Relaxed surfaces of Ta2Au (Fmmm)

Miller indices refer to the conventional cell with roughly a = 3.6 Å, b = 4.3 Å, c = 13.4 Å. A slab's termination, or an adsorbate's site, needn't be the most stable one. Unless it was free, the lattice is the bulk crystal's, which may come from another functional.

A (001) slab (4 Au and 8 Ta atoms), relaxed in r2SCAN:
12
Lattice="2.8234 0 0 0.9091 5.5732 0 0 0 28.2927" pbc="T T F"
Au 0 0 7.731
Ta 1.446 1.472 9.699
Ta 2.287 4.101 9.699
Ta 0 0 11.876
Ta 0.455 2.787 11.963
Au 1.657 1.376 14.146
Au 2.075 4.197 14.146
Ta 0.455 2.787 16.329
Ta 0 0 16.417
Ta 1.446 1.472 18.594
Ta 2.287 4.101 18.594
Au 0 0 20.561

A (001) slab (2 Au and 4 Ta atoms), relaxed in r2SCAN with the first 2 atoms held:
6
Lattice="2.8234 0 0 -0.4545 2.7866 0 0 0 26.0602" pbc="T T F"
Ta 0 0 11.914
Au 1.184 1.393 14.146
Au 0 0 7.569
Ta 1.184 1.393 9.691
Ta 0 0 16.377
Ta 1.184 1.393 18.577

A (113) slab (7 Au and 14 Ta atoms), relaxed in r2SCAN:
21
Lattice="2.8234 0 0 -0.7299 7.8938 0 0 0 29.0836" pbc="T T F"
Au 1.686 6.481 7.394
Ta 1.324 1.209 7.523
Ta 0.11 3.735 7.553
Ta 2.385 2.341 9.849
Au 1.216 4.959 9.83
Ta 0.01 7.574 9.794
Ta 1.939 0.83 12.162
Au 0.755 3.463 12.208
Ta -0.429 6.091 12.165
Au 0.275 1.992 14.542
Ta 0.719 7.246 14.532
Ta 1.926 4.631 14.551
Au 2.619 0.521 16.876
Ta 1.435 3.154 16.922
Ta 0.249 5.786 16.918
Ta 0.989 1.643 19.234
Ta -0.189 4.303 19.29
Au 1.428 6.918 19.253
Ta 0.441 0.248 21.531
Ta 2.05 2.774 21.561
Au 0.959 5.396 21.689

A (010) slab (7 Au and 14 Ta atoms), relaxed in r2SCAN:
21
Lattice="3.6574 0 0 -1.8287 6.6963 0 0 0 27.807" pbc="T T F"
Au 0 0 7.454
Ta 1.829 2.293 7.473
Ta 0 4.403 7.473
Ta 0 2.221 9.542
Ta 1.829 4.475 9.542
Au 1.829 0 9.68
Ta 1.829 2.236 11.737
Ta 0 4.461 11.737
Au 0 0 11.792
Au 1.829 0 13.903
Ta 0 2.234 13.903
Ta 1.829 4.462 13.903
Au 0 0 16.015
Ta 1.829 2.236 16.07
Ta 0 4.461 16.07
Au 1.829 0 18.127
Ta 0 2.221 18.265
Ta 1.829 4.475 18.265
Ta 1.829 2.293 20.334
Ta 0 4.403 20.334
Au 0 0 20.353

A (115) slab (16 Au and 32 Ta atoms), relaxed in r2SCAN:
48
Lattice="2.8234 0 0 -0.5507 19.3259 0 0 0 30.3486" pbc="T T F"
Au 0.107 0.324 7.541
Ta 1.739 2.713 8.24
Ta 1.632 12.353 8.262
Ta 0.483 5.101 8.893
Ta 0.332 14.713 8.863
Au 1.819 17.287 9.218
Au 1.999 7.731 9.308
Ta 0.831 10.254 9.945
Ta 1.263 0.543 10.039
Ta 0.026 3.12 10.769
Ta -0.243 12.797 10.77
Au 1.658 5.651 11.372
Au 1.412 15.353 11.361
Ta 0.427 8.193 11.864
Ta 0.157 17.869 11.882
Ta 2.042 10.726 12.544
Ta 2.406 1.077 12.615
Au 1.228 3.625 13.32
Au 0.951 13.302 13.297
Ta 0.022 6.178 13.891
Ta -0.244 15.847 13.892
Ta 1.606 8.726 14.468
Ta 1.352 18.39 14.487
Au 0.42 11.286 15.14
Au 0.764 1.631 15.209
Ta 2.401 4.191 15.881
Ta 2.105 13.853 15.861
Ta 1.162 6.739 16.458
Ta 0.877 16.396 16.456
Au -0.044 9.292 17.028
Au -0.317 18.941 17.052
Ta 1.602 11.84 17.734
Ta 1.965 2.191 17.804
Ta 0.758 4.724 18.484
Ta 0.477 14.374 18.467
Au 2.35 7.266 18.976
Au 2.045 16.89 18.988
Ta 1.427 0.12 19.579
Ta 1.158 9.797 19.58
Ta -0.078 12.374 20.31
Ta 0.354 2.663 20.404
Au 2.008 5.186 21.041
Au 1.638 14.956 21.131
Ta 0.701 7.816 21.456
Ta 0.301 17.53 21.486
Ta 2.375 0.564 22.087
Ta 2.269 10.204 22.109
Au 1.077 12.593 22.807
